Relaxed structures: Zr3Hf2TiGe2P

The Hf and Ti atoms of Zr3Hf2TiGe2P were arranged in different patterns on the sites that they share. All patterns used one cell of 18 atoms with 6 of these sites, and the atoms and the lattice relaxed.

Zr3Hf2TiGe2P (Amm2), Amm2 order with 67% unlike pairs, relaxed in r2SCAN (VASP):
{"group": "Amm2", "cell": {"a": 3.753, "b": 12.469, "c": 7.16}, "sites": [["Ge", "4e", 0.5, 0.1646, 0.4958], ["Hf", "4e", 0.5, 0.1238, 0.8768], ["P", "2a", 0, 0, 0.0118], ["Ti", "2b", 0.5, 0, 0.2463], ["Zr", "2a", 0, 0, 0.5939], ["Zr", "4d", 0, 0.1992, 0.2014]]}

Zr3Hf2TiGe2P (Amm2), Amm2 order with 67% unlike pairs, relaxed in PBEsol (Quantum ESPRESSO):
{"group": "Amm2", "cell": {"a": 3.71, "b": 12.399, "c": 7.109}, "sites": [["Ge", "4e", 0.5, 0.1645, 0.4952], ["Hf", "4e", 0.5, 0.1241, 0.8763], ["P", "2a", 0, 0, 0.0138], ["Ti", "2b", 0.5, 0, 0.2479], ["Zr", "2a", 0, 0, 0.5939], ["Zr", "4d", 0, 0.199, 0.2007]]}

Zr3Hf2TiGe2P (Ama2), relaxed in PBEsol (Quantum ESPRESSO):
{"group": "Ama2", "cell": {"a": 7.424, "b": 12.331, "c": 7.147}, "sites": [["Ge", "4b", 0.25, 0.1651, 0.4921], ["Ge", "4b", 0.25, 0.3292, 0.0032], ["Hf", "4b", 0.25, 0.0006, 0.7517], ["Hf", "4b", 0.25, 0.3741, 0.6268], ["P", "4a", 0, 0, 0.0058], ["Ti", "4b", 0.25, 0.1217, 0.1218], ["Zr", "4a", 0, 0, 0.3986], ["Zr", "8c", 0.0007, 0.2991, 0.3]]}

Zr3Hf2TiGe2P (Amm2), Amm2 order with 33% unlike pairs, relaxed in r2SCAN (VASP):
{"group": "Amm2", "cell": {"a": 7.5, "b": 12.425, "c": 7.193}, "sites": [["Ge", "4d", 0, 0.1687, 0.496], ["Ge", "4e", 0.5, 0.1661, 0.5001], ["Hf", "2a", 0, 0, 0.7509], ["Hf", "2b", 0.5, 0, 0.7543], ["Hf", "4e", 0.5, 0.1244, 0.124], ["P", "4c", 0.2444, 0, 0.0057], ["Ti", "4d", 0, 0.1229, 0.1232], ["Zr", "4c", 0.2466, 0, 0.399], ["Zr", "8f", 0.2462, 0.2013, 0.7997]]}

Zr3Hf2TiGe2P (Amm2), Amm2 order with 33% unlike pairs, relaxed in PBEsol (Quantum ESPRESSO):
{"group": "Amm2", "cell": {"a": 7.416, "b": 12.34, "c": 7.15}, "sites": [["Ge", "4d", 0, 0.1659, 0.5141], ["Ge", "4e", 0.5, 0.1691, 0.5094], ["Hf", "2a", 0, 0, 0.7679], ["Hf", "2b", 0.5, 0, 0.7633], ["Hf", "4d", 0, 0.1249, 0.1382], ["P", "4c", 0.2568, 0, 0.0204], ["Ti", "4e", 0.5, 0.1234, 0.1376], ["Zr", "4c", 0.2536, 0, 0.4121], ["Zr", "8f", 0.2539, 0.201, 0.8136]]}
